Relaxed point defects in BaSr2Mg2Cu2As2P2 (P-3)

Each is one defect in a periodic cell, named by the atoms that it adds and removes. Nearby atoms may have rearranged, and its site needn't be the most stable one. Unless it was free, the lattice is the bulk crystal's, which may come from another functional.

Mg in place of one P atom (As18Ba9Cu18Mg19P17Sr18, charge +2, atomic moments summing to 0.4 μB), loosely relaxed in r2SCAN:
99
Lattice="11.1059 6.412 0 0 12.824 0 0 0 16.2532" pbc="T T T"
Mg 1.206 2.157 0.934
Mg 4.965 4.291 0.93
Mg 1.237 6.385 0.919
Mg 8.636 6.387 0.916
Mg 4.916 8.568 0.923
Mg 1.258 10.709 0.931
Mg 8.671 10.697 0.923
Mg 8.613 14.982 0.933
Mg 4.938 12.792 0.966
As 2.507 4.284 1.763
As 6.15 6.457 1.766
As 2.441 8.518 1.774
As 9.847 8.517 1.768
As 6.22 10.677 1.788
As 2.456 12.869 1.813
As 9.876 12.865 1.758
As 6.142 14.927 1.806
As 9.919 17.096 1.768
Sr 3.635 2.241 3.73
Sr 7.523 12.802 3.737
Ba 0.009 4.267 3.808
Ba 7.422 4.302 3.765
Sr 3.696 6.407 3.811
Sr 11.082 6.424 3.788
Sr 7.426 8.529 3.757
Ba 3.687 10.622 3.774
Sr 11.094 14.952 3.788
P 1.251 2.131 5.987
P 4.904 4.229 5.98
Cu 2.477 4.262 5.978
P 1.216 6.431 5.987
P 8.617 6.425 5.991
Cu 6.216 6.484 5.987
Cu 2.412 8.53 5.983
P 4.945 8.521 6.001
Cu 9.841 8.536 5.98
Cu 6.32 10.441 5.954
P 1.19 10.624 5.997
P 8.647 10.633 5.982
Cu 2.214 12.821 6.032
Mg 4.925 12.821 6.028
Cu 9.909 12.866 5.974
P 8.674 14.95 5.993
Cu 6.329 15.22 5.983
Cu 9.881 17.104 5.979
Sr 11.097 10.681 8.134
Sr 7.415 4.312 8.195
Ba 3.692 6.395 8.169
Ba 11.066 6.417 8.206
Sr 7.418 8.536 8.212
Sr 3.614 10.569 8.239
Ba 7.497 12.804 8.202
Sr 11.095 14.948 8.196
Sr 3.61 2.229 8.259
P 6.12 10.694 10.242
Cu 4.906 12.796 10.217
P 6.176 14.988 10.245
Cu 1.187 2.177 10.315
P 2.415 4.291 10.295
Cu 4.985 4.283 10.3
Cu 1.21 6.381 10.307
P 6.181 6.391 10.299
Cu 8.615 6.391 10.327
P 2.471 8.563 10.304
Cu 4.924 8.56 10.305
P 9.884 8.588 10.305
Cu 1.239 10.688 10.311
Cu 8.687 10.676 10.301
P 2.478 12.797 10.283
P 9.894 12.798 10.29
Cu 8.608 15.009 10.298
P 9.831 17.101 10.295
Ba 3.705 2.139 12.43
Sr 3.698 6.407 12.434
Sr 11.104 6.416 12.441
Ba 7.394 8.573 12.439
Sr 3.702 10.696 12.444
Sr 7.39 12.826 12.424
Ba 11.09 14.973 12.443
Sr -0.001 4.278 12.457
Sr 7.399 4.272 12.453
As 1.194 2.141 14.48
As 4.964 4.303 14.473
As 1.253 6.375 14.47
As 8.65 6.375 14.464
As 4.889 8.563 14.47
As 1.263 10.73 14.476
As 8.661 10.727 14.469
As 4.951 12.784 14.491
As 8.582 14.967 14.477
Mg 2.495 4.258 15.294
Mg 6.167 6.444 15.293
Mg 2.441 8.544 15.292
Mg 9.844 8.539 15.295
Mg 6.194 10.674 15.308
Mg 2.477 12.858 15.314
Mg 9.874 12.858 15.292
Mg 6.136 14.944 15.314
Mg 9.893 17.083 15.296

Mg in place of one P atom (As18Ba9Cu18Mg19P17Sr18, charge -2, atomic moments summing to 0.3 μB), relaxed in r2SCAN:
99
Lattice="11.1059 6.412 0 0 12.824 0 0 0 16.2532" pbc="T T T"
Mg 4.963 4.289 0.944
Mg 8.608 14.979 0.944
Mg 1.212 2.154 0.955
Mg 1.24 6.391 0.954
Mg 8.635 6.384 0.953
Mg 4.907 8.577 0.962
Mg 1.27 10.707 0.965
Mg 8.665 10.703 0.953
Mg 4.936 12.795 0.971
As 2.51 4.274 1.769
As 6.153 6.456 1.769
As 2.442 8.525 1.789
As 9.845 8.517 1.779
As 6.217 10.678 1.775
As 2.456 12.868 1.778
As 9.868 12.871 1.765
As 6.143 14.937 1.759
As 9.915 17.091 1.771
Ba 7.406 4.284 3.834
Sr 0.005 8.562 3.844
Ba 11.101 10.686 3.847
Sr 3.683 2.189 3.869
Sr 3.712 6.425 3.867
Sr 7.399 8.551 3.862
Ba 3.71 10.679 3.917
Sr 0.012 12.817 3.874
Sr 7.475 12.821 3.873
P 1.157 10.619 5.949
P 1.201 2.158 5.992
Cu 2.475 4.261 5.981
P 4.929 4.291 5.975
P 1.211 6.425 5.985
Cu 6.182 6.434 5.974
P 8.623 6.425 5.988
Cu 2.404 8.516 5.971
P 4.976 8.465 5.961
Cu 9.862 8.551 5.977
Cu 6.247 10.562 5.991
P 8.665 10.599 5.985
Cu 2.34 12.858 6
Cu 9.908 12.863 5.983
P 8.707 14.995 6.002
Cu 6.261 15.12 5.995
Cu 9.896 17.073 5.98
Mg 4.926 12.847 6.08
Ba 3.706 6.405 8.127
Sr 7.403 8.567 8.133
Sr 3.648 10.602 8.112
Sr 11.083 10.679 8.11
Ba 0.02 12.824 8.128
Ba 7.425 12.804 8.088
Sr 11.078 14.959 8.141
Sr 7.409 17.095 8.11
Sr 3.657 2.185 8.151
Cu 4.886 12.779 10.166
Cu 1.199 2.159 10.292
P 2.421 4.288 10.294
Cu 4.992 4.281 10.291
Cu 1.21 6.383 10.286
P 6.185 6.389 10.292
Cu 8.626 6.39 10.277
P 2.473 8.566 10.297
Cu 4.921 8.576 10.292
P 9.883 8.579 10.29
Cu 1.249 10.689 10.295
P 6.135 10.684 10.318
Cu 8.655 10.688 10.28
P 9.882 12.8 10.299
P 6.192 14.999 10.309
Cu 8.6 14.993 10.282
P 9.831 17.108 10.285
P 2.442 12.795 10.352
Sr 7.404 4.274 12.418
Sr 3.694 6.412 12.395
Sr 11.1 6.413 12.41
Ba 7.402 8.544 12.415
Sr 3.703 10.703 12.403
Sr 11.097 10.687 12.411
Sr 7.375 12.821 12.37
Ba 3.706 14.944 12.392
Ba 11.096 14.959 12.409
As 1.189 2.148 14.479
As 4.959 4.309 14.463
As 1.249 6.375 14.474
As 8.65 6.371 14.481
As 4.888 8.56 14.476
As 1.26 10.718 14.479
As 8.664 10.721 14.477
As 4.948 12.781 14.481
As 8.592 14.97 14.471
Mg 2.491 4.259 15.305
Mg 6.163 6.445 15.308
Mg 2.44 8.54 15.316
Mg 9.845 8.537 15.314
Mg 6.193 10.673 15.318
Mg 2.469 12.855 15.318
Mg 9.872 12.856 15.304
Mg 6.138 14.946 15.307
Mg 9.898 17.081 15.313

Mg in place of one As atom (As17Ba9Cu18Mg19P18Sr18, charge +1, atomic moments summing to 0.5 μB), loosely relaxed in r2SCAN:
99
Lattice="11.1059 6.412 0 0 12.824 0 0 0 16.2532" pbc="T T T"
Mg 1.008 2.349 0.818
Mg 1.22 10.569 0.823
Mg 4.967 4.269 0.924
Mg 1.231 6.365 0.934
Mg 8.62 6.374 0.928
Mg 4.926 8.542 0.926
Mg 8.671 10.707 0.93
Mg 5.12 12.706 0.862
Mg 8.62 14.969 0.942
As 2.524 4.216 1.773
As 6.144 6.421 1.778
As 2.46 8.513 1.77
As 9.781 8.511 1.776
As 6.246 10.619 1.775
As 9.863 12.861 1.783
As 6.11 14.907 1.787
As 9.948 17.121 1.781
Mg 2.477 13.052 1.939
Ba 0.006 4.239 3.843
Sr 0.002 8.547 3.836
Sr 7.394 8.542 3.845
Sr 3.705 6.416 3.874
Ba 3.766 10.636 3.886
Sr 7.395 12.809 3.858
Ba 7.424 17.085 3.854
Sr 3.773 2.249 4.04
Sr 10.978 6.453 3.994
Cu 2.48 12.861 5.912
P 1.264 2.151 6.04
Cu 2.459 4.284 6.021
P 4.94 4.269 6.019
P 1.214 6.433 5.981
Cu 6.188 6.442 6.011
P 8.599 6.442 6.01
Cu 2.412 8.539 5.989
P 4.975 8.536 6.003
Cu 9.811 8.579 6.021
P 1.211 10.648 5.971
Cu 6.208 10.653 6.004
P 8.62 10.658 5.985
P 4.929 12.845 6.009
Cu 9.887 12.845 5.975
Cu 6.185 14.949 6.021
P 8.674 14.948 5.996
Cu 9.895 17.023 6.003
Ba 3.699 6.423 8.149
Sr 3.696 10.701 8.11
Sr 11.101 10.692 8.129
Ba 0.013 12.822 8.134
Ba 7.413 12.818 8.142
Sr 7.413 17.101 8.134
Sr 0.001 8.542 8.157
Sr 7.401 8.552 8.169
Sr 3.699 14.953 8.165
Cu 1.213 2.175 10.278
P 2.438 4.282 10.266
Cu 4.979 4.276 10.272
Cu 1.223 6.387 10.28
P 6.191 6.386 10.27
Cu 8.627 6.384 10.273
P 2.487 8.585 10.275
Cu 4.915 8.59 10.276
P 9.891 8.581 10.267
Cu 1.276 10.686 10.278
P 6.138 10.693 10.261
Cu 8.679 10.688 10.275
P 2.488 12.797 10.282
Cu 4.924 12.793 10.278
P 9.894 12.802 10.273
P 6.192 14.993 10.272
Cu 8.621 14.998 10.276
P 9.845 17.103 10.263
Ba 3.7 2.144 12.393
Sr 3.711 6.401 12.38
Sr 11.097 6.407 12.369
Ba 7.4 8.556 12.392
Sr 3.716 10.678 12.396
Sr 11.103 10.693 12.396
Sr 7.415 12.819 12.383
Ba 11.095 14.964 12.403
Sr 7.409 17.092 12.4
As 1.162 2.154 14.436
As 4.902 8.534 14.45
As 1.263 10.706 14.439
As 8.669 10.726 14.45
As 4.971 12.765 14.446
As 4.972 4.292 14.453
As 1.253 6.363 14.467
As 8.639 6.356 14.45
As 8.596 14.964 14.477
Mg 2.473 12.861 15.209
Mg 2.52 4.258 15.262
Mg 6.167 6.423 15.288
Mg 2.469 8.504 15.266
Mg 9.779 8.52 15.255
Mg 6.214 10.618 15.267
Mg 9.878 12.853 15.3
Mg 6.143 14.946 15.282
Mg 9.88 17.086 15.272

Mg in place of one As atom (As17Ba9Cu18Mg19P18Sr18, charge +3), loosely relaxed in r2SCAN:
99
Lattice="11.1059 6.412 0 0 12.824 0 0 0 16.2532" pbc="T T T"
Mg 0.097 4.099 0.09
Mg 1.316 10.783 0.908
Mg 4.871 12.773 0.899
Mg 5.015 4.252 0.959
Mg 8.647 6.319 0.959
Mg 1.347 6.485 1.024
Mg 4.925 8.527 0.967
Mg 8.517 10.635 1.031
Mg 8.637 14.926 0.966
Mg 1.497 1.669 1.058
As 2.47 4.136 1.716
As 9.983 8.483 1.717
As 9.923 12.738 1.745
As 6.174 6.424 1.801
As 2.471 8.595 1.813
As 6.133 10.673 1.821
As 6.116 14.864 1.805
As 9.983 17.079 1.8
Ba 0.036 4.203 3.902
Sr 3.741 6.412 3.914
Sr 0.015 8.527 3.879
Sr 7.39 8.517 3.882
Ba 3.701 10.69 3.925
Sr 7.406 12.793 3.904
Ba 7.431 17.05 3.869
Sr 3.774 2.186 3.993
Sr 11.033 19.192 4.019
P 1.293 2.091 5.986
Cu 2.498 4.242 6.016
P 4.943 4.227 5.994
P 1.234 6.403 5.984
Cu 6.194 6.413 5.998
P 8.615 6.408 5.995
Cu 2.437 8.514 6.002
P 4.972 8.527 5.983
Cu 9.812 8.522 6.016
P 1.219 10.624 5.998
Cu 6.208 10.625 5.999
P 8.631 10.616 5.98
Cu 2.497 12.845 5.993
P 4.931 12.833 5.989
Cu 9.903 12.811 5.992
Cu 6.186 14.929 6.02
P 8.689 14.91 5.997
Cu 9.904 16.993 6.021
Sr 0.014 4.239 8.132
Sr 3.719 10.654 8.143
Ba 7.427 12.781 8.148
Sr 7.428 17.063 8.134
Ba 3.728 6.386 8.154
Sr 0.021 8.504 8.173
Sr 7.411 8.516 8.175
Ba 0.015 12.79 8.16
Sr 3.732 14.93 8.184
Cu 1.236 2.134 10.288
P 2.455 4.246 10.288
Cu 5.01 4.246 10.283
Cu 1.247 6.341 10.287
Cu 8.638 6.343 10.284
P 6.216 6.354 10.287
P 2.507 8.539 10.295
Cu 4.943 8.542 10.284
P 9.911 8.55 10.3
Cu 1.293 10.644 10.286
Cu 8.699 10.648 10.288
P 6.167 10.653 10.287
P 2.511 12.761 10.299
Cu 4.948 12.751 10.284
P 9.916 12.755 10.303
Cu 8.648 14.95 10.285
P 6.216 14.953 10.28
P 9.869 17.054 10.273
Sr 11.101 19.167 12.342
Sr 0.029 4.227 12.386
Sr 3.749 6.372 12.386
Ba 0.02 8.5 12.412
Ba 7.418 8.516 12.417
Sr 3.743 10.62 12.38
Sr 7.438 12.781 12.373
Ba 3.75 14.938 12.37
Sr 7.451 17.042 12.383
As 5.073 4.26 14.453
As 8.648 6.256 14.451
As 4.907 8.514 14.49
As 1.275 10.673 14.46
As 4.999 12.735 14.457
As 8.604 14.936 14.48
As 1.219 2.135 14.578
As 1.25 6.247 14.583
As 8.783 10.621 14.593
Mg 2.531 12.771 15.107
Mg 2.717 4.199 15.266
Mg 6.193 6.417 15.316
Mg 9.817 8.295 15.268
Mg 2.467 8.512 15.321
Mg 6.206 10.615 15.322
Mg 9.83 12.899 15.297
Mg 6.174 14.896 15.316
Mg 9.921 17.019 15.316

Mg in place of one As atom (As17Ba9Cu18Mg19P18Sr18, charge -1), relaxed in r2SCAN:
99
Lattice="11.1059 6.412 0 0 12.824 0 0 0 16.2532" pbc="T T T"
Mg 1.275 10.674 0.826
Mg 1.064 2.19 0.919
Mg 4.961 4.269 0.928
Mg 1.234 6.382 0.929
Mg 8.614 6.378 0.933
Mg 4.922 8.543 0.929
Mg 8.67 10.714 0.922
Mg 5.001 12.681 0.944
Mg 8.625 14.987 0.936
As 2.515 4.253 1.745
As 2.442 8.536 1.748
As 6.137 6.421 1.777
As 9.738 8.532 1.753
As 6.268 10.601 1.753
As 9.862 12.87 1.773
As 6.133 14.918 1.756
As 9.962 17.122 1.764
Mg 2.491 12.995 2.157
Ba 0.02 4.215 3.821
Sr 7.396 8.543 3.841
Sr 0.012 8.551 3.826
Sr 7.352 12.8 3.834
Sr 3.698 6.399 3.856
Ba 3.782 10.564 3.883
Ba 7.403 17.091 3.851
Sr 3.781 2.269 3.981
Sr 10.945 6.46 3.958
Cu 2.475 12.869 5.684
Cu 2.462 4.279 6.015
P 4.939 4.269 6.027
P 1.212 6.426 5.971
Cu 6.187 6.441 6.011
P 8.597 6.437 6.016
Cu 2.409 8.53 5.986
P 4.983 8.529 6.026
Cu 9.819 8.583 6.023
P 1.207 10.628 5.987
Cu 6.209 10.66 6.004
P 8.622 10.66 5.98
P 4.945 12.84 6.039
Cu 9.882 12.834 5.957
Cu 6.175 14.947 6.012
P 8.675 14.942 5.982
Cu 9.895 17.021 5.991
P 1.249 2.18 6.076
Sr 0.002 4.282 8.123
Sr 7.412 4.281 8.122
Ba 3.7 6.422 8.139
Sr 0.006 8.542 8.143
Sr 3.682 10.731 8.063
Ba 0.048 12.82 8.094
Ba 7.422 12.822 8.138
Sr 3.682 14.927 8.121
Sr 7.402 8.552 8.16
Cu 1.215 2.179 10.278
P 2.446 4.283 10.28
Cu 4.973 4.269 10.274
Cu 1.228 6.388 10.283
P 6.194 6.388 10.279
Cu 8.639 6.389 10.27
P 2.49 8.587 10.28
Cu 4.911 8.601 10.273
P 9.893 8.575 10.27
Cu 1.279 10.687 10.277
P 6.142 10.694 10.269
Cu 8.685 10.688 10.28
P 2.49 12.798 10.282
Cu 4.928 12.795 10.276
P 9.9 12.802 10.275
P 6.191 14.995 10.276
Cu 8.62 15.008 10.276
P 9.847 17.11 10.267
Sr 0.009 0.01 12.389
Sr 0.002 4.277 12.406
Sr 7.401 4.274 12.408
Sr 3.709 6.405 12.389
Ba 7.405 8.546 12.395
Sr 3.711 10.695 12.409
Sr 7.41 12.83 12.389
Ba 3.695 14.943 12.409
Ba 11.101 14.957 12.399
As 1.163 2.144 14.438
As 1.271 10.726 14.418
As 8.673 10.731 14.439
As 4.968 12.758 14.44
As 4.961 4.286 14.458
As 1.253 6.365 14.457
As 8.64 6.362 14.455
As 4.899 8.54 14.454
As 8.597 14.975 14.469
Mg 2.487 4.238 15.288
Mg 6.161 6.42 15.293
Mg 2.451 8.525 15.266
Mg 9.805 8.533 15.281
Mg 6.213 10.643 15.286
Mg 2.487 12.877 15.338
Mg 9.877 12.86 15.295
Mg 6.136 14.919 15.297
Mg 9.901 17.092 15.277

Mg in place of one As atom (As17Ba9Cu18Mg19P18Sr18, charge +2, atomic moments summing to 0.2 μB), relaxed in r2SCAN:
99
Lattice="11.1059 6.412 0 0 12.824 0 0 0 16.2532" pbc="T T T"
Mg 0.123 4.051 0.116
Mg 1.359 10.831 0.887
Mg 4.816 12.76 0.864
Mg 5.017 4.243 0.961
Mg 8.647 6.316 0.962
Mg 1.362 6.482 1.025
Mg 4.924 8.528 0.97
Mg 8.511 10.631 1.032
Mg 8.641 14.924 0.967
Mg 1.545 1.566 1.197
As 2.477 4.134 1.702
As 9.97 8.485 1.706
As 9.932 12.731 1.743
As 6.172 6.419 1.802
As 2.471 8.61 1.81
As 6.118 10.683 1.812
As 6.109 14.843 1.794
As 10.004 17.079 1.793
Ba 0.043 4.192 3.902
Sr 3.725 6.41 3.907
Sr 0.026 8.517 3.876
Sr 7.393 8.529 3.873
Ba 3.671 10.747 3.892
Sr 7.408 12.78 3.898
Ba 7.422 17.066 3.869
Sr 3.737 2.166 3.992
Sr 11.043 6.386 4.023
Cu 2.496 4.24 6.026
P 4.938 4.232 5.995
P 1.231 6.407 5.98
Cu 6.188 6.424 5.988
P 8.609 6.413 6.005
Cu 2.435 8.528 5.989
P 4.958 8.541 5.97
Cu 9.816 8.528 6.028
P 1.213 10.621 6.011
Cu 6.193 10.632 5.987
P 8.625 10.623 5.977
P 4.938 12.834 6.007
Cu 9.905 12.807 5.98
Cu 2.482 12.863 5.986
Cu 6.176 14.936 6.016
P 8.687 14.912 5.987
Cu 9.898 16.998 6.019
P 1.268 2.129 6.091
Sr 0.014 4.247 8.139
Ba 3.724 6.391 8.142
Sr 3.712 10.665 8.122
Ba 7.431 12.785 8.141
Sr 7.424 17.07 8.125
Sr 0.022 8.504 8.164
Sr 7.408 8.519 8.164
Ba 0.011 12.789 8.156
Sr 3.72 14.931 8.176
Cu 1.235 2.139 10.288
Cu 5.004 4.244 10.283
P 2.46 4.252 10.296
Cu 1.248 6.342 10.289
Cu 8.64 6.344 10.288
P 6.214 6.355 10.283
P 2.51 8.538 10.292
Cu 4.942 8.547 10.283
P 9.91 8.545 10.307
Cu 1.294 10.642 10.288
Cu 8.699 10.646 10.289
P 6.17 10.653 10.28
P 2.508 12.762 10.295
Cu 4.949 12.752 10.286
P 9.917 12.754 10.297
P 6.216 14.954 10.278
Cu 8.646 14.956 10.28
P 9.869 17.056 10.281
Sr 0.035 4.219 12.395
Sr 3.747 6.37 12.39
Ba 0.027 8.48 12.407
Ba 7.424 8.504 12.417
Sr 3.735 10.632 12.382
Sr 0.016 12.772 12.363
Sr 7.454 12.785 12.368
Ba 3.731 14.927 12.384
Sr 7.442 17.042 12.38
As 8.641 6.243 14.45
As 1.281 10.668 14.422
As 5.024 12.727 14.405
As 5.083 4.256 14.452
As 4.907 8.515 14.488
As 8.614 14.941 14.485
As 1.219 2.128 14.603
As 1.259 6.246 14.583
As 8.783 10.619 14.591
Mg 2.553 12.764 15.137
Mg 2.722 4.185 15.262
Mg 6.189 6.416 15.321
Mg 9.818 8.286 15.265
Mg 2.464 8.521 15.321
Mg 6.206 10.62 15.319
Mg 9.843 12.888 15.297
Mg 6.177 14.88 15.309
Mg 9.942 17.021 15.318

Mg in place of one Cu atom (As18Ba9Cu17Mg19P18Sr18, charge +1), loosely relaxed in r2SCAN:
99
Lattice="11.1059 6.412 0 0 12.824 0 0 0 16.2532" pbc="T T T"
Mg 4.963 4.294 0.923
Mg 1.225 6.382 0.929
Mg 8.621 6.383 0.924
Mg 4.912 8.559 0.925
Mg 8.664 10.707 0.928
Mg 8.611 14.976 0.928
Mg 1.204 2.155 0.956
Mg 1.258 10.701 0.954
Mg 4.93 12.792 0.957
As 2.509 4.278 1.768
As 6.147 6.451 1.774
As 2.436 8.507 1.768
As 9.83 8.522 1.769
As 6.219 10.676 1.767
As 2.444 12.866 1.845
As 9.853 12.867 1.77
As 6.146 14.932 1.766
As 9.904 17.088 1.765
Sr 3.742 2.212 3.75
Sr 3.694 6.415 3.839
Sr 10.993 6.414 3.754
Sr 7.394 8.551 3.818
Ba 3.751 10.596 3.772
Ba 11.098 10.689 3.821
Sr 7.414 12.822 3.828
Sr 11.097 14.951 3.813
Ba 7.404 17.084 3.827
P 4.974 12.839 5.948
P 1.229 2.182 6.016
P 4.913 4.237 5.976
Cu 2.482 4.26 5.975
P 1.218 6.435 5.979
Cu 6.18 6.434 5.974
P 8.613 6.436 5.967
Cu 2.435 8.53 5.979
P 4.969 8.541 5.996
Cu 9.807 8.553 5.976
P 1.189 10.612 5.98
Cu 6.201 10.64 5.974
P 8.616 10.651 5.979
Mg 2.466 12.826 5.984
Cu 9.888 12.858 5.973
Cu 6.143 14.963 5.973
P 8.665 14.961 5.986
Cu 9.868 17.069 5.973
Sr 7.402 4.273 8.114
Ba 3.698 6.408 8.135
Sr 11.094 10.706 8.123
Ba 7.417 12.824 8.141
Sr 3.75 2.228 8.23
Ba 11.007 6.413 8.192
Sr 7.406 8.55 8.155
Sr 3.762 10.59 8.201
Sr 11.099 14.953 8.16
P 2.497 12.807 10.185
Cu 1.21 2.183 10.27
P 2.432 4.289 10.279
Cu 4.991 4.297 10.296
Cu 1.219 6.388 10.289
P 6.19 6.392 10.281
Cu 8.601 6.378 10.297
P 2.487 8.578 10.286
Cu 4.932 8.557 10.298
P 9.888 8.594 10.286
Cu 1.28 10.693 10.271
P 6.148 10.691 10.275
Cu 8.682 10.696 10.289
Cu 4.928 12.798 10.273
P 9.893 12.808 10.283
P 6.194 15 10.284
Cu 8.619 14.998 10.288
P 9.835 17.101 10.278
Sr -0.001 0 12.411
Ba 3.691 2.137 12.42
Sr 0.004 4.279 12.435
Sr 3.697 6.409 12.417
Ba 7.403 8.568 12.426
Sr 3.709 10.69 12.429
Sr 7.402 12.823 12.415
Ba 11.104 14.98 12.424
Sr 7.408 17.096 12.437
As 1.19 2.138 14.484
As 4.959 4.306 14.461
As 1.249 6.373 14.468
As 8.653 6.373 14.465
As 4.888 8.557 14.465
As 1.265 10.73 14.48
As 8.665 10.724 14.467
As 4.941 12.783 14.484
As 8.592 14.969 14.466
Mg 2.49 4.257 15.297
Mg 6.168 6.441 15.291
Mg 2.437 8.539 15.298
Mg 9.841 8.538 15.299
Mg 6.193 10.671 15.298
Mg 2.468 12.857 15.318
Mg 9.873 12.857 15.294
Mg 6.139 14.947 15.296
Mg 9.896 17.082 15.296

Cu in place of one P atom (As18Ba9Cu19Mg18P17Sr18, charge -2), loosely relaxed in r2SCAN:
99
Lattice="11.1059 6.412 0 0 12.824 0 0 0 16.2532" pbc="T T T"
Mg 4.964 4.286 0.949
Mg 8.638 6.388 0.946
Mg 8.608 14.979 0.95
Mg 1.214 2.157 0.964
Mg 1.245 6.395 0.966
Mg 4.913 8.586 0.963
Mg 1.275 10.711 0.97
Mg 8.666 10.703 0.954
Mg 4.937 12.799 0.971
As 2.519 4.27 1.784
As 6.154 6.459 1.765
As 2.456 8.542 1.808
As 9.844 8.515 1.781
As 6.22 10.685 1.771
As 2.457 12.871 1.785
As 9.863 12.87 1.774
As 6.145 14.937 1.767
As 9.918 17.097 1.769
Ba 0.003 4.263 3.849
Sr 0 8.556 3.84
Ba 7.409 17.099 3.822
Sr 3.708 6.43 3.862
Sr 7.388 8.566 3.865
Sr 0.028 12.823 3.885
Sr 7.408 12.813 3.911
Sr 3.716 14.954 3.919
Ba 3.786 10.806 3.993
P 1.161 10.618 5.927
Cu 6.248 15.103 5.928
P 1.213 2.157 5.998
Cu 2.472 4.261 5.98
P 4.925 4.254 5.991
P 1.209 6.43 5.978
Cu 6.185 6.432 5.975
P 8.624 6.421 5.987
Cu 2.413 8.525 5.963
P 4.969 8.455 5.95
Cu 9.865 8.549 5.978
Cu 6.233 10.607 5.988
P 8.674 10.601 5.994
Cu 4.934 12.753 6.021
Cu 9.894 12.855 5.994
P 8.686 14.983 6.029
Cu 9.898 17.072 5.981
Cu 2.426 12.883 6.052
Sr 3.688 10.654 8.047
Ba 7.297 12.804 8.019
Sr 7.419 4.285 8.108
Ba 3.702 6.409 8.128
Sr 7.395 8.576 8.127
Sr 11.081 10.679 8.113
Ba 0.034 12.824 8.126
Sr 3.676 14.938 8.096
Sr 11.087 14.96 8.148
Cu 4.883 12.777 10.226
Cu 1.207 2.156 10.285
P 2.426 4.277 10.278
Cu 4.976 4.271 10.278
Cu 1.201 6.378 10.283
P 6.183 6.385 10.296
Cu 8.625 6.392 10.278
P 2.474 8.574 10.298
Cu 4.909 8.588 10.288
P 9.88 8.58 10.293
Cu 1.268 10.687 10.29
P 6.128 10.69 10.316
Cu 8.638 10.693 10.268
P 2.45 12.793 10.343
P 9.857 12.8 10.27
P 6.176 14.988 10.274
Cu 8.591 14.978 10.257
P 9.827 17.104 10.287
Sr 3.696 6.407 12.399
Ba 7.393 8.561 12.423
Sr 3.703 10.7 12.419
Sr 11.098 10.679 12.414
Sr 7.378 12.812 12.379
Ba 3.695 14.951 12.408
Ba 11.084 14.968 12.413
Sr 7.402 17.091 12.415
Sr 11.103 19.232 12.415
As 1.188 2.146 14.485
As 4.956 4.31 14.465
As 1.252 6.379 14.481
As 8.65 6.372 14.476
As 4.885 8.559 14.477
As 1.26 10.721 14.482
As 8.667 10.723 14.476
As 4.949 12.785 14.485
As 8.59 14.966 14.473
Mg 2.49 4.259 15.312
Mg 6.163 6.445 15.305
Mg 2.439 8.545 15.322
Mg 9.844 8.539 15.314
Mg 6.196 10.673 15.313
Mg 2.47 12.858 15.319
Mg 9.875 12.856 15.311
Mg 6.138 14.951 15.309
Mg 9.897 17.078 15.308

Cu in place of one P atom (As18Ba9Cu19Mg18P17Sr18, charge -1, atomic moments summing to 0.3 μB), loosely relaxed in r2SCAN:
99
Lattice="11.1059 6.412 0 0 12.824 0 0 0 16.2532" pbc="T T T"
Mg 4.961 4.286 0.948
Mg 8.638 6.388 0.942
Mg 8.664 10.702 0.949
Mg 8.609 14.976 0.949
Mg 1.212 2.156 0.957
Mg 1.242 6.394 0.96
Mg 4.911 8.584 0.961
Mg 1.274 10.708 0.965
Mg 4.936 12.797 0.966
As 2.514 4.272 1.785
As 6.153 6.459 1.772
As 2.453 8.536 1.81
As 9.844 8.516 1.781
As 6.217 10.683 1.774
As 2.455 12.87 1.786
As 9.862 12.867 1.777
As 6.144 14.935 1.777
As 9.919 17.097 1.776
Ba 7.411 4.278 3.816
Sr 0 8.548 3.831
Sr 3.705 6.427 3.858
Sr 7.395 8.57 3.855
Ba 11.102 10.672 3.855
Sr 0.023 12.834 3.876
Sr 7.406 12.798 3.884
Sr 3.704 14.953 3.891
Ba 3.771 10.779 3.954
Cu 6.265 15.135 5.942
P 1.212 2.157 6.003
P 4.913 4.238 5.992
Cu 2.468 4.26 5.981
P 1.208 6.432 5.986
Cu 6.187 6.435 5.98
P 8.62 6.416 5.989
Cu 2.411 8.524 5.968
P 4.967 8.468 5.97
Cu 9.861 8.546 5.985
P 1.168 10.617 5.97
Cu 6.242 10.606 5.979
P 8.672 10.601 5.999
Cu 4.925 12.74 6.007
Cu 2.418 12.892 6.039
Cu 9.892 12.85 5.986
P 8.669 14.96 6.005
Cu 9.889 17.068 5.981
Sr 3.673 2.123 8.115
Sr 7.41 4.29 8.134
Ba 3.695 6.41 8.139
Sr 7.399 8.568 8.135
Sr 3.702 10.672 8.066
Sr 11.08 10.676 8.11
Ba 0.017 12.824 8.134
Ba 7.326 12.802 8.054
Sr 11.094 14.954 8.159
Cu 4.894 12.784 10.242
Cu 1.207 2.16 10.286
P 2.425 4.275 10.277
Cu 4.975 4.274 10.279
Cu 1.202 6.374 10.285
P 6.186 6.39 10.287
Cu 8.627 6.393 10.283
P 2.476 8.578 10.288
Cu 4.909 8.589 10.284
P 9.88 8.583 10.289
Cu 1.274 10.689 10.285
P 6.129 10.689 10.297
Cu 8.646 10.695 10.274
P 2.464 12.796 10.325
P 9.865 12.801 10.27
P 6.175 14.99 10.265
Cu 8.594 14.981 10.268
P 9.831 17.103 10.278
Sr 3.699 6.411 12.403
Ba 7.392 8.566 12.418
Sr 3.704 10.696 12.423
Sr 11.096 10.684 12.421
Sr 0 12.819 12.411
Sr 7.38 12.819 12.39
Ba 3.705 14.958 12.413
Ba 11.088 14.971 12.414
Sr 7.401 17.09 12.419
As 1.189 2.147 14.479
As 4.96 4.31 14.467
As 1.252 6.378 14.478
As 8.651 6.37 14.472
As 4.886 8.559 14.477
As 1.26 10.721 14.48
As 8.665 10.724 14.472
As 4.949 12.785 14.481
As 8.59 14.967 14.472
Mg 2.491 4.26 15.311
Mg 6.164 6.446 15.306
Mg 2.44 8.544 15.32
Mg 9.843 8.539 15.309
Mg 6.194 10.673 15.312
Mg 2.47 12.857 15.316
Mg 9.875 12.856 15.308
Mg 6.138 14.948 15.31
Mg 9.898 17.078 15.308
